Relaxed structures from a DFT study of an adatom of Co on free-standing monolayer 2H-MoTe2

They can include metastable forms and reference structures, such as a clean host or a free molecule. Learned potentials proposed many of the starting structures, and made any amorphous part.

A slab (CoMo36Te72, charge +2, net moment 3 μB), relaxed in r2SCAN+rVV10:
109
Lattice="21.2375 0 0 -10.6187 18.3922 0 0 0 20" pbc="T T F"
Te 3.537 2.04 7.643
Te 7.072 2.049 7.612
Te 10.621 2.048 7.597
Te 14.167 2.047 7.614
Te 17.702 2.042 7.648
Te -1.771 5.09 7.634
Te 1.771 5.092 7.635
Te 5.312 5.102 7.618
Te 8.851 5.108 7.594
Te 12.388 5.11 7.595
Te 15.93 5.103 7.615
Te -3.542 8.172 7.598
Te 0.002 8.16 7.614
Te 3.543 8.171 7.596
Te 7.081 8.174 7.596
Te 10.621 8.175 7.593
Te 14.157 8.173 7.597
Te -5.31 11.242 7.597
Te -1.771 11.238 7.597
Te 1.771 11.24 7.597
Te 5.315 11.242 7.595
Te 8.858 11.243 7.618
Te 12.381 11.244 7.614
Te -7.094 14.311 7.639
Te -3.553 14.314 7.61
Te 0.002 14.31 7.597
Te 3.555 14.312 7.613
Te 7.096 14.314 7.637
Te 10.621 14.312 7.641
Te -5.321 17.384 7.639
Te -1.771 17.372 7.598
Te 1.772 17.375 7.598
Te 5.326 17.384 7.635
Te 0.003 2.011 7.744
Te -8.878 17.388 7.741
Te 8.881 17.386 7.743
Mo 7.099 0.007 9.41
Mo 10.617 0.004 9.394
Mo 14.147 0.001 9.411
Mo 5.309 3.063 9.43
Mo 8.851 3.069 9.398
Mo 12.389 3.071 9.398
Mo 15.924 3.069 9.431
Mo -3.543 6.142 9.411
Mo -0.002 6.122 9.426
Mo 3.545 6.142 9.41
Mo 7.092 6.135 9.398
Mo 10.617 6.134 9.393
Mo 14.153 6.13 9.398
Mo -5.311 9.199 9.394
Mo -1.775 9.194 9.397
Mo 1.781 9.197 9.397
Mo 5.309 9.199 9.394
Mo 8.852 9.185 9.398
Mo 12.388 9.192 9.398
Mo 7.074 12.249 9.41
Mo 14.164 12.242 9.41
Mo -3.539 12.261 9.398
Mo -0.001 12.265 9.392
Mo 3.544 12.254 9.397
Mo 10.621 12.268 9.43
Mo -5.314 15.332 9.427
Mo -1.769 15.328 9.397
Mo 1.771 15.332 9.397
Mo 5.316 15.336 9.426
Mo 3.568 0.032 9.471
Mo 17.669 0.031 9.472
Mo 1.82 3.078 9.471
Mo 19.426 3.078 9.471
Mo 8.865 15.279 9.471
Mo 12.375 15.286 9.471
Mo 0.002 0 9.583
Te 7.102 2.05 11.21
Te 10.62 2.046 11.194
Te 14.137 2.048 11.21
Te 5.327 5.127 11.204
Te 8.857 5.112 11.196
Te 12.382 5.113 11.195
Te 15.915 5.128 11.208
Te -1.795 5.158 11.234
Te 1.796 5.159 11.232
Te -3.546 8.19 11.2
Te 0.003 8.189 11.199
Te 3.547 8.189 11.202
Te 7.079 8.175 11.195
Te 10.621 8.169 11.197
Te 14.159 8.174 11.194
Te -5.297 11.229 11.201
Te -1.766 11.241 11.193
Te 1.767 11.242 11.192
Te 5.301 11.228 11.202
Te 8.844 11.217 11.205
Te 12.395 11.219 11.209
Te -7.048 14.256 11.228
Te -3.527 14.299 11.203
Te 0.002 14.304 11.193
Te 3.529 14.297 11.2
Te 7.05 14.259 11.231
Te -5.25 17.371 11.229
Te -1.753 17.367 11.2
Te 1.754 17.37 11.2
Te 5.255 17.371 11.234
Te 3.579 2.064 11.272
Te 17.66 2.066 11.269
Te 0.003 2.214 11.301
Te 10.621 14.264 11.274
Te -8.7 17.285 11.306
Te 8.704 17.283 11.303
Co 0.001 0.002 12.407

A slab (CoMo36Te72, charge +2, net moment 1 μB), relaxed in r2SCAN+rVV10:
109
Lattice="21.2375 0 0 -10.6187 18.3922 0 0 0 20" pbc="T T F"
Te 3.538 2.038 7.649
Te 7.072 2.046 7.613
Te 10.622 2.048 7.599
Te 14.17 2.046 7.615
Te 17.704 2.042 7.648
Te -1.769 5.09 7.635
Te 1.771 5.091 7.635
Te 5.311 5.1 7.62
Te 8.851 5.107 7.596
Te 12.388 5.11 7.595
Te 15.931 5.104 7.615
Te -3.54 8.172 7.598
Te 0.003 8.16 7.614
Te 3.544 8.17 7.598
Te 7.081 8.174 7.596
Te 10.621 8.176 7.593
Te 14.159 8.173 7.597
Te -5.308 11.243 7.596
Te -1.768 11.239 7.598
Te 1.773 11.239 7.598
Te 5.315 11.242 7.595
Te 8.86 11.245 7.618
Te 12.383 11.245 7.614
Te -7.092 14.312 7.641
Te -3.551 14.313 7.612
Te 0.003 14.31 7.598
Te 3.557 14.313 7.614
Te 7.097 14.313 7.637
Te 10.623 14.314 7.641
Te -5.321 17.384 7.64
Te -1.769 17.372 7.6
Te 1.774 17.374 7.599
Te 5.326 17.384 7.636
Te 0.003 2.01 7.744
Te -8.878 17.386 7.744
Te 8.882 17.387 7.746
Mo 7.1 0.005 9.412
Mo 10.621 0.003 9.396
Mo 14.148 0.001 9.412
Mo 5.312 3.062 9.432
Mo 8.85 3.068 9.399
Mo 12.392 3.07 9.399
Mo 15.928 3.07 9.43
Mo -3.541 6.142 9.41
Mo 0.001 6.123 9.427
Mo 3.543 6.14 9.412
Mo 7.091 6.134 9.399
Mo 10.618 6.136 9.393
Mo 14.152 6.132 9.398
Mo -5.309 9.2 9.394
Mo -1.775 9.194 9.398
Mo 1.781 9.197 9.398
Mo 5.311 9.2 9.395
Mo 8.852 9.186 9.398
Mo 12.388 9.191 9.398
Mo 7.074 12.249 9.41
Mo 14.167 12.242 9.411
Mo -3.538 12.259 9.399
Mo 0.002 12.265 9.394
Mo 3.545 12.255 9.398
Mo 10.624 12.271 9.43
Mo -5.31 15.333 9.429
Mo -1.768 15.328 9.399
Mo 1.773 15.331 9.399
Mo 5.318 15.336 9.427
Mo 3.568 0.028 9.475
Mo 17.669 0.032 9.473
Mo 1.818 3.079 9.471
Mo 19.426 3.078 9.473
Mo 8.868 15.277 9.47
Mo 12.376 15.284 9.473
Mo 0.004 0.001 9.584
Te 7.102 2.048 11.213
Te 10.622 2.047 11.194
Te 14.141 2.048 11.21
Te 5.326 5.126 11.206
Te 8.857 5.111 11.196
Te 12.383 5.113 11.195
Te 15.915 5.129 11.208
Te -1.794 5.159 11.235
Te 1.795 5.159 11.235
Te -3.546 8.19 11.201
Te 0.003 8.19 11.2
Te 3.549 8.188 11.202
Te 7.08 8.175 11.195
Te 10.621 8.17 11.197
Te 14.16 8.174 11.194
Te -5.296 11.229 11.203
Te -1.764 11.241 11.194
Te 1.769 11.242 11.194
Te 5.302 11.229 11.203
Te 8.846 11.219 11.204
Te 12.396 11.219 11.208
Te -7.046 14.256 11.23
Te -3.525 14.298 11.205
Te 0.003 14.305 11.195
Te 3.532 14.297 11.201
Te 7.052 14.258 11.231
Te -5.25 17.371 11.233
Te -1.75 17.367 11.202
Te 1.756 17.369 11.202
Te 5.256 17.371 11.235
Te 3.579 2.063 11.272
Te 17.661 2.067 11.27
Te 0.003 2.216 11.304
Te 10.623 14.263 11.276
Te -8.701 17.283 11.31
Te 8.706 17.283 11.3
Co -0.001 0.003 12.407

A slab (CoMo36Te72, charge +1, net moment 4 μB), relaxed in r2SCAN+rVV10:
109
Lattice="21.2375 0 0 -10.6187 18.3922 0 0 0 20" pbc="T T F"
Te 7.066 2.048 7.639
Te 10.62 2.047 7.613
Te 14.174 2.048 7.639
Te 0.001 2.101 7.65
Te 5.312 5.108 7.623
Te 8.851 5.106 7.611
Te 12.389 5.105 7.61
Te 15.927 5.108 7.623
Te -3.538 8.184 7.611
Te 0.001 8.178 7.621
Te 3.54 8.184 7.611
Te 7.08 8.167 7.611
Te 10.62 8.167 7.611
Te 14.16 8.167 7.611
Te -5.307 11.237 7.613
Te -1.769 11.248 7.612
Te 1.77 11.248 7.612
Te 5.309 11.237 7.613
Te 8.848 11.231 7.631
Te 12.392 11.231 7.631
Te -7.069 14.288 7.601
Te -3.555 14.322 7.637
Te 0.001 14.315 7.612
Te 3.557 14.322 7.637
Te 7.071 14.288 7.6
Te 10.62 14.28 7.645
Te -5.333 17.385 7.644
Te -1.771 17.379 7.61
Te 1.773 17.379 7.61
Te 5.335 17.385 7.644
Te 3.522 2.059 7.653
Te 17.718 2.058 7.653
Te -1.776 5.114 7.663
Te 1.778 5.114 7.662
Te -8.904 17.368 7.796
Te 8.907 17.368 7.797
Mo 10.62 0.004 9.409
Mo 5.293 3.081 9.441
Mo 8.855 3.07 9.413
Mo 12.385 3.07 9.413
Mo 15.947 3.081 9.441
Mo 7.086 6.127 9.412
Mo 10.62 6.126 9.408
Mo 14.154 6.127 9.412
Mo 0.001 6.154 9.439
Mo 3.567 6.159 9.422
Mo 17.673 6.16 9.422
Mo -5.309 9.196 9.407
Mo -1.769 9.206 9.412
Mo 1.771 9.207 9.412
Mo 5.312 9.196 9.407
Mo 8.847 9.18 9.411
Mo 12.392 9.181 9.411
Mo 10.62 12.244 9.437
Mo -7.065 12.262 9.421
Mo -3.54 12.258 9.411
Mo 0.001 12.272 9.407
Mo 3.542 12.258 9.411
Mo 7.066 12.262 9.42
Mo -5.349 15.33 9.436
Mo -1.763 15.343 9.411
Mo 1.765 15.343 9.411
Mo 5.351 15.33 9.435
Mo -3.53 18.383 9.423
Mo 3.532 18.382 9.423
Mo 3.583 0.059 9.472
Mo 17.657 0.059 9.472
Mo 1.781 3.075 9.481
Mo 19.459 3.074 9.481
Mo 8.808 15.165 9.469
Mo 12.431 15.166 9.47
Mo 0.002 0.247 9.562
Te 7.091 2.048 11.21
Te 10.62 2.045 11.208
Te 14.148 2.048 11.21
Te 5.326 5.131 11.224
Te 8.856 5.109 11.209
Te 12.384 5.109 11.209
Te 15.914 5.131 11.225
Te -1.802 5.178 11.228
Te 1.805 5.178 11.228
Te -3.543 8.201 11.214
Te 0.001 8.206 11.22
Te 3.546 8.201 11.214
Te 7.079 8.169 11.206
Te 10.62 8.162 11.207
Te 14.161 8.168 11.206
Te -5.297 11.226 11.21
Te 5.299 11.226 11.21
Te 8.836 11.21 11.211
Te 12.404 11.209 11.212
Te -1.765 11.251 11.207
Te 1.768 11.251 11.207
Te -3.533 14.309 11.2
Te 0.001 14.311 11.207
Te 3.535 14.309 11.199
Te -8.761 17.283 11.218
Te 8.764 17.283 11.217
Te -5.274 17.374 11.24
Te -1.756 17.374 11.216
Te 1.758 17.374 11.216
Te 5.276 17.374 11.24
Te 3.562 2.076 11.278
Te 17.678 2.075 11.278
Te -7.028 14.24 11.28
Te 7.03 14.239 11.28
Te 10.62 14.238 11.271
Te 0.001 2.298 11.409
Co 0.001 0.033 12.4

A slab (CoMo36Te72, net moment 1 μB), relaxed in r2SCAN+rVV10:
109
Lattice="21.2375 0 0 -10.6187 18.3922 0 0 0 20" pbc="T T F"
Te 3.531 2.039 7.747
Te 7.071 2.045 7.713
Te 10.618 2.046 7.701
Te 14.166 2.047 7.718
Te 17.702 2.043 7.741
Te -1.769 5.097 7.734
Te 1.769 5.099 7.73
Te 5.306 5.1 7.717
Te 8.848 5.109 7.701
Te 12.388 5.11 7.698
Te 15.93 5.104 7.715
Te -3.538 8.175 7.698
Te 0.001 8.165 7.712
Te 3.54 8.175 7.701
Te 7.081 8.174 7.7
Te 10.619 8.175 7.699
Te 14.158 8.175 7.702
Te -5.308 11.241 7.699
Te -1.768 11.24 7.701
Te 1.773 11.241 7.699
Te 5.312 11.241 7.699
Te 8.857 11.248 7.72
Te 12.385 11.245 7.713
Te -7.088 14.312 7.736
Te -3.546 14.31 7.709
Te 0.003 14.307 7.7
Te 3.552 14.313 7.715
Te 7.091 14.313 7.729
Te 10.62 14.313 7.744
Te -5.32 17.375 7.734
Te -1.769 17.371 7.7
Te 1.773 17.372 7.699
Te 5.323 17.379 7.732
Te -0.001 2.011 7.831
Te -8.872 17.384 7.812
Te 8.887 17.393 7.847
Mo 7.096 0.001 9.506
Mo 10.621 -0.001 9.494
Mo 5.311 3.062 9.525
Mo 8.849 3.068 9.498
Mo 12.384 3.071 9.498
Mo 15.93 3.069 9.526
Mo -3.548 6.148 9.507
Mo 0.002 6.132 9.522
Mo 3.543 6.145 9.506
Mo 7.082 6.133 9.498
Mo 10.619 6.132 9.494
Mo 14.153 6.131 9.497
Mo -5.305 9.199 9.493
Mo -1.771 9.198 9.497
Mo 1.773 9.2 9.497
Mo 5.31 9.198 9.494
Mo 8.851 9.191 9.498
Mo 12.386 9.195 9.497
Mo -7.07 12.245 9.506
Mo -3.538 12.261 9.496
Mo 0.004 12.263 9.493
Mo 3.542 12.258 9.497
Mo 7.068 12.255 9.507
Mo 10.628 12.264 9.525
Mo -5.302 15.325 9.522
Mo -1.766 15.326 9.497
Mo 1.768 15.331 9.497
Mo 5.316 15.33 9.523
Mo 3.526 18.39 9.507
Mo 3.563 0.015 9.557
Mo 17.66 0.035 9.56
Mo 1.805 3.087 9.555
Mo 19.425 3.079 9.559
Mo 8.854 15.276 9.557
Mo 12.383 15.297 9.558
Mo 0.039 0 9.658
Te 7.095 2.045 11.304
Te 10.618 2.044 11.289
Te 14.141 2.047 11.3
Te 5.318 5.121 11.3
Te 8.852 5.111 11.29
Te 12.384 5.113 11.292
Te 15.917 5.125 11.302
Te -1.792 5.156 11.32
Te 1.792 5.154 11.323
Te -3.542 8.19 11.297
Te 0.001 8.19 11.297
Te 3.544 8.189 11.295
Te 7.079 8.175 11.291
Te 10.619 8.171 11.292
Te 14.16 8.176 11.288
Te -5.297 11.231 11.296
Te -1.765 11.242 11.289
Te 1.769 11.242 11.291
Te 5.301 11.23 11.297
Te 8.845 11.227 11.298
Te 12.398 11.225 11.304
Te -7.05 14.264 11.317
Te -3.524 14.297 11.3
Te 0.002 14.303 11.29
Te 3.53 14.3 11.295
Te 7.053 14.265 11.327
Te -5.26 17.367 11.318
Te -1.755 17.367 11.295
Te 1.757 17.368 11.298
Te 5.26 17.369 11.325
Te 3.56 2.056 11.351
Te 17.67 2.062 11.359
Te -0.01 2.218 11.422
Te 10.621 14.278 11.355
Te -8.69 17.274 11.443
Te 8.703 17.293 11.412
Co -10.588 18.387 12.302

A slab (CoMo36Te72, net moment 3 μB), relaxed in r2SCAN+rVV10:
109
Lattice="21.2375 0 0 -10.6187 18.3922 0 0 0 20" pbc="T T F"
Te 10.616 2.045 7.349
Te 8.847 5.111 7.35
Te 12.388 5.111 7.35
Te 7.078 8.174 7.349
Te 10.619 8.176 7.346
Te 14.16 8.177 7.349
Te 5.307 11.238 7.348
Te 8.849 11.24 7.348
Te 12.392 11.24 7.347
Te 7.08 14.303 7.349
Te 10.622 14.302 7.349
Te 0 2.042 7.368
Te 3.538 2.044 7.358
Te 7.078 2.045 7.352
Te 14.155 2.047 7.352
Te 17.696 2.044 7.365
Te -1.773 5.107 7.362
Te 1.768 5.106 7.359
Te 5.305 5.108 7.356
Te 15.925 5.111 7.353
Te -3.538 8.171 7.358
Te -0.001 8.167 7.361
Te 3.538 8.172 7.354
Te -5.305 11.24 7.351
Te -1.767 11.238 7.353
Te 1.77 11.237 7.353
Te -7.077 14.307 7.354
Te -3.537 14.306 7.351
Te 0.002 14.306 7.351
Te 3.542 14.308 7.354
Te -8.847 17.369 7.356
Te -5.311 17.373 7.356
Te -1.769 17.372 7.352
Te 1.773 17.373 7.354
Te 5.31 17.372 7.355
Te 8.85 17.367 7.363
Mo 7.081 0.004 9.147
Mo 10.619 0.004 9.146
Mo 8.849 3.068 9.145
Mo 12.383 3.067 9.145
Mo 15.911 3.075 9.145
Mo 7.078 6.132 9.145
Mo 10.617 6.134 9.143
Mo 14.155 6.137 9.146
Mo -5.31 9.197 9.147
Mo 1.771 9.195 9.15
Mo 5.31 9.197 9.145
Mo 8.849 9.195 9.142
Mo 12.387 9.197 9.142
Mo -7.077 12.26 9.144
Mo -3.537 12.262 9.146
Mo 0.002 12.263 9.146
Mo 3.541 12.26 9.145
Mo 7.075 12.258 9.142
Mo 10.623 12.258 9.142
Mo -5.304 15.327 9.148
Mo -1.767 15.328 9.146
Mo 1.769 15.328 9.146
Mo 5.314 15.33 9.15
Mo 8.852 15.305 9.141
Mo 3.538 -0.001 9.155
Mo 14.161 0.004 9.151
Mo -1.772 3.069 9.161
Mo 1.78 3.071 9.152
Mo 5.312 3.063 9.15
Mo -0.002 6.124 9.159
Mo 3.537 6.132 9.152
Mo 17.694 6.128 9.156
Mo -1.769 9.197 9.151
Mo -8.85 15.325 9.15
Mo -10.611 18.383 9.157
Mo 7.074 18.388 9.156
Te 3.548 2.044 10.95
Te 7.083 2.046 10.943
Te 10.616 2.046 10.941
Te 14.146 2.048 10.945
Te 5.311 5.11 10.942
Te 8.849 5.113 10.939
Te 12.384 5.113 10.938
Te 15.916 5.116 10.947
Te -3.542 8.176 10.945
Te 0.001 8.175 10.946
Te 3.543 8.176 10.943
Te 7.081 8.176 10.939
Te 10.617 8.176 10.938
Te 14.155 8.179 10.94
Te -5.307 11.241 10.94
Te -1.768 11.242 10.943
Te 1.771 11.241 10.941
Te 5.309 11.238 10.94
Te 8.849 11.238 10.935
Te 12.391 11.238 10.938
Te -7.075 14.303 10.94
Te -3.535 14.305 10.942
Te 0.001 14.306 10.942
Te 3.54 14.305 10.94
Te 7.078 14.294 10.942
Te 10.623 14.292 10.944
Te -5.305 17.37 10.943
Te -1.768 17.372 10.94
Te 1.769 17.372 10.941
Te -0.019 2.027 10.966
Te 17.709 2.033 10.966
Te -1.775 5.112 10.957
Te 1.774 5.112 10.953
Te -8.842 17.362 10.954
Te 5.303 17.368 10.951
Te 8.85 17.382 10.961
Co 19.453 1.013 12.654

A slab (CoMo36Te72, charge +1, net moment 4 μB), relaxed in HSE06:
109
Lattice="21.0747 0 0 -10.5374 18.2512 0 0 0 20" pbc="T T F"
Te 10.538 2.028 7.532
Te 0 2.106 7.533
Te 5.271 5.07 7.538
Te 8.782 5.062 7.531
Te 12.293 5.062 7.531
Te 15.804 5.07 7.539
Te -3.512 8.122 7.531
Te 0 8.118 7.537
Te 3.512 8.122 7.531
Te 7.023 8.1 7.531
Te 10.538 8.1 7.53
Te 14.052 8.1 7.531
Te -5.266 11.148 7.531
Te 5.266 11.148 7.531
Te 8.775 11.137 7.547
Te 12.301 11.137 7.547
Te -1.755 11.162 7.532
Te 1.756 11.162 7.532
Te -7.011 14.171 7.509
Te 0 14.205 7.531
Te 7.011 14.171 7.509
Te -1.757 17.243 7.532
Te 1.758 17.243 7.532
Te 3.496 2.045 7.564
Te 7.011 2.028 7.56
Te 14.064 2.028 7.56
Te 17.579 2.045 7.564
Te -1.766 5.082 7.575
Te 1.766 5.082 7.575
Te -3.528 14.21 7.558
Te 3.529 14.21 7.558
Te 10.538 14.157 7.558
Te -5.289 17.248 7.555
Te 5.29 17.248 7.555
Te -8.829 17.23 7.694
Te 8.829 17.23 7.694
Mo 10.538 0.003 9.324
Mo 8.787 3.042 9.326
Mo 12.288 3.042 9.326
Mo 5.249 3.059 9.348
Mo 15.826 3.059 9.348
Mo 0 6.109 9.346
Mo 3.539 6.111 9.333
Mo 7.029 6.076 9.324
Mo 10.538 6.077 9.321
Mo 14.047 6.076 9.324
Mo 17.536 6.111 9.333
Mo -5.27 9.125 9.32
Mo -1.755 9.135 9.324
Mo 1.755 9.135 9.324
Mo 5.27 9.125 9.32
Mo 8.778 9.106 9.322
Mo 12.298 9.106 9.322
Mo 10.538 12.135 9.342
Mo -7.008 12.166 9.331
Mo -3.516 12.161 9.323
Mo 0 12.178 9.32
Mo 3.516 12.161 9.323
Mo 7.009 12.166 9.331
Mo -5.316 15.212 9.344
Mo -1.749 15.224 9.324
Mo 1.749 15.224 9.324
Mo 5.316 15.212 9.344
Mo -3.508 18.234 9.335
Mo 3.509 18.234 9.335
Mo 3.559 0.056 9.372
Mo 17.516 0.056 9.372
Mo 0 0.267 9.433
Mo -1.76 3.054 9.379
Mo 1.76 3.054 9.379
Mo 8.731 15.044 9.368
Mo 12.344 15.044 9.368
Te 7.032 2.028 11.111
Te 10.538 2.027 11.116
Te 14.043 2.028 11.111
Te -1.786 5.133 11.126
Te 1.786 5.133 11.126
Te 5.282 5.089 11.129
Te 8.786 5.066 11.114
Te 12.289 5.066 11.114
Te 15.793 5.089 11.13
Te -3.516 8.136 11.118
Te 0 8.14 11.124
Te 3.517 8.136 11.118
Te 7.023 8.102 11.111
Te 10.538 8.097 11.112
Te 14.052 8.102 11.111
Te -5.257 11.139 11.117
Te 5.258 11.139 11.117
Te 8.765 11.12 11.114
Te 12.31 11.12 11.114
Te -1.753 11.164 11.111
Te 1.753 11.164 11.111
Te -3.512 14.199 11.101
Te 0 14.2 11.114
Te 3.512 14.199 11.101
Te -8.736 17.17 11.075
Te -5.245 17.238 11.143
Te -1.745 17.238 11.122
Te 1.745 17.238 11.122
Te 5.245 17.238 11.143
Te 8.737 17.17 11.074
Te 3.528 2.058 11.168
Te 17.547 2.058 11.169
Te -6.98 14.134 11.184
Te 6.98 14.134 11.184
Te 10.538 14.122 11.158
Te 0 2.248 11.285
Co 0 0.005 12.491

A slab (CoMo36Te72, net moment 3 μB), relaxed in HSE06:
109
Lattice="21.0747 0 0 -10.5374 18.2512 0 0 0 20" pbc="T T F"
Te 3.518 2.032 7.51
Te 7.023 2.029 7.503
Te 10.538 2.029 7.49
Te 14.052 2.029 7.503
Te 17.557 2.032 7.51
Te -1.76 5.065 7.512
Te 1.76 5.065 7.512
Te 5.268 5.069 7.502
Te 8.782 5.071 7.488
Te 12.293 5.071 7.488
Te 15.807 5.069 7.503
Te -3.512 8.115 7.489
Te 0 8.104 7.502
Te 3.512 8.115 7.489
Te 7.025 8.112 7.489
Te 10.538 8.112 7.487
Te 14.05 8.112 7.49
Te -5.266 11.154 7.489
Te -1.756 11.154 7.492
Te 1.756 11.154 7.492
Te 5.267 11.154 7.489
Te 8.782 11.155 7.503
Te 12.293 11.155 7.503
Te -7.032 14.196 7.512
Te -3.52 14.2 7.502
Te 0 14.196 7.492
Te 3.52 14.2 7.503
Te 7.032 14.196 7.512
Te 10.538 14.189 7.51
Te -5.272 17.244 7.512
Te -1.754 17.236 7.489
Te 1.755 17.236 7.489
Te 5.273 17.244 7.512
Te 0 2.015 7.58
Te -8.793 17.245 7.58
Te 8.794 17.245 7.58
Mo 3.559 0.042 9.319
Mo 10.538 -0.001 9.277
Mo 17.516 0.042 9.319
Mo 5.27 3.044 9.298
Mo 8.786 3.046 9.278
Mo 12.289 3.046 9.279
Mo 15.805 3.044 9.298
Mo 1.815 3.062 9.319
Mo 19.259 3.062 9.319
Mo -3.515 6.1 9.287
Mo 0 6.08 9.299
Mo 3.516 6.1 9.287
Mo 7.031 6.087 9.278
Mo 10.538 6.084 9.275
Mo 14.044 6.087 9.278
Mo -5.267 9.127 9.277
Mo -1.759 9.128 9.281
Mo 1.759 9.128 9.281
Mo 5.268 9.127 9.277
Mo 8.782 9.12 9.278
Mo 12.293 9.12 9.278
Mo -7.013 12.157 9.287
Mo -3.512 12.165 9.281
Mo 0 12.168 9.278
Mo 3.513 12.164 9.281
Mo 7.013 12.158 9.287
Mo 10.538 12.166 9.298
Mo 8.794 15.148 9.319
Mo 12.281 15.149 9.319
Mo -5.273 15.213 9.299
Mo -1.753 15.212 9.281
Mo 1.753 15.212 9.281
Mo 5.273 15.213 9.299
Mo -3.497 18.247 9.287
Mo 3.498 18.247 9.287
Mo 0.001 0.001 9.382
Te 3.547 2.049 11.119
Te 7.041 2.03 11.07
Te 10.538 2.029 11.065
Te 14.034 2.03 11.071
Te 17.528 2.049 11.12
Te 0 2.133 11.116
Te -1.775 5.102 11.089
Te 1.775 5.102 11.089
Te 5.279 5.084 11.071
Te 8.785 5.073 11.065
Te 12.29 5.073 11.065
Te 15.797 5.084 11.071
Te -3.516 8.124 11.072
Te 0 8.121 11.07
Te 3.516 8.124 11.072
Te 7.025 8.112 11.065
Te 10.538 8.108 11.065
Te 14.05 8.112 11.065
Te -5.26 11.145 11.072
Te 5.26 11.145 11.072
Te 8.774 11.139 11.07
Te 12.301 11.139 11.07
Te -1.754 11.155 11.067
Te 1.754 11.155 11.067
Te -7.007 14.164 11.089
Te -3.505 14.192 11.07
Te 0 14.194 11.067
Te 3.505 14.192 11.07
Te 7.007 14.164 11.089
Te 10.537 14.156 11.119
Te -8.69 17.185 11.117
Te -5.232 17.238 11.089
Te -1.744 17.235 11.072
Te 1.745 17.235 11.072
Te 5.232 17.238 11.089
Te 8.691 17.185 11.116
Co 0 0.001 12.513

A slab (CoMo36Te72, net moment 3 μB), relaxed in HSE06:
109
Lattice="21.0747 0 0 -10.5374 18.2512 0 0 0 20" pbc="T T F"
Te -0.001 2.027 7.315
Te 3.514 2.027 7.302
Te 7.025 2.025 7.299
Te 10.536 2.025 7.299
Te 14.048 2.028 7.302
Te 17.562 2.027 7.315
Te -1.757 5.067 7.31
Te 1.757 5.07 7.302
Te 5.267 5.068 7.3
Te 8.78 5.069 7.297
Te 12.294 5.069 7.3
Te 15.805 5.07 7.302
Te -3.512 8.109 7.306
Te -0.002 8.109 7.306
Te 3.511 8.113 7.299
Te 7.024 8.111 7.297
Te 10.537 8.111 7.297
Te 14.051 8.113 7.299
Te -5.268 11.153 7.303
Te -1.757 11.152 7.304
Te 1.755 11.153 7.304
Te 5.266 11.153 7.299
Te 8.781 11.154 7.3
Te 12.295 11.153 7.299
Te -7.026 14.197 7.306
Te -3.513 14.195 7.305
Te 0 14.195 7.305
Te 3.513 14.197 7.306
Te 7.024 14.193 7.303
Te 10.538 14.193 7.302
Te -8.784 17.238 7.311
Te -5.271 17.237 7.306
Te -1.757 17.235 7.303
Te 1.758 17.237 7.307
Te 5.27 17.238 7.31
Te 8.781 17.237 7.315
Mo 3.511 0.001 9.096
Mo 7.025 0 9.09
Mo 10.536 0 9.09
Mo 14.05 0.002 9.096
Mo -1.757 3.044 9.104
Mo 1.771 3.049 9.088
Mo 5.273 3.04 9.088
Mo 8.781 3.042 9.086
Mo 12.289 3.04 9.088
Mo 15.791 3.05 9.088
Mo 0.001 6.081 9.096
Mo 3.513 6.087 9.088
Mo 7.025 6.084 9.084
Mo 10.536 6.084 9.084
Mo 14.048 6.087 9.088
Mo 17.561 6.081 9.096
Mo -5.27 9.125 9.09
Mo -1.757 9.126 9.093
Mo 1.757 9.125 9.09
Mo 5.268 9.125 9.086
Mo 8.781 9.124 9.084
Mo 12.293 9.125 9.086
Mo -7.025 12.166 9.09
Mo -3.512 12.167 9.092
Mo -0.001 12.167 9.092
Mo 3.513 12.166 9.09
Mo 7.021 12.163 9.088
Mo 10.54 12.164 9.088
Mo -5.268 15.208 9.093
Mo -1.756 15.208 9.092
Mo 1.755 15.208 9.093
Mo 5.27 15.209 9.096
Mo 8.781 15.192 9.088
Mo 12.291 15.208 9.096
Mo -10.537 18.249 9.105
Mo 7.022 18.249 9.104
Te -0.014 2.019 10.9
Te 3.522 2.031 10.881
Te 7.028 2.029 10.876
Te 10.534 2.029 10.876
Te 14.039 2.031 10.881
Te 17.575 2.019 10.9
Te -1.757 5.077 10.887
Te 1.764 5.076 10.881
Te 5.271 5.071 10.872
Te 8.78 5.071 10.872
Te 12.29 5.071 10.872
Te 15.797 5.076 10.881
Te -3.515 8.113 10.879
Te 0.001 8.113 10.879
Te 3.515 8.113 10.876
Te 7.026 8.11 10.872
Te 10.535 8.11 10.872
Te 14.046 8.113 10.876
Te 5.268 11.149 10.876
Te 8.781 11.149 10.872
Te 12.293 11.149 10.876
Te -5.269 11.152 10.877
Te -1.757 11.154 10.88
Te 1.756 11.152 10.877
Te -7.024 14.192 10.879
Te -3.512 14.194 10.88
Te -0.001 14.194 10.88
Te 3.511 14.192 10.879
Te 7.023 14.184 10.881
Te 10.539 14.184 10.881
Te -8.775 17.232 10.886
Te -5.266 17.237 10.879
Te -1.757 17.237 10.877
Te 1.753 17.237 10.879
Te 5.261 17.233 10.887
Te 8.78 17.252 10.901
Co 19.317 1.014 12.703
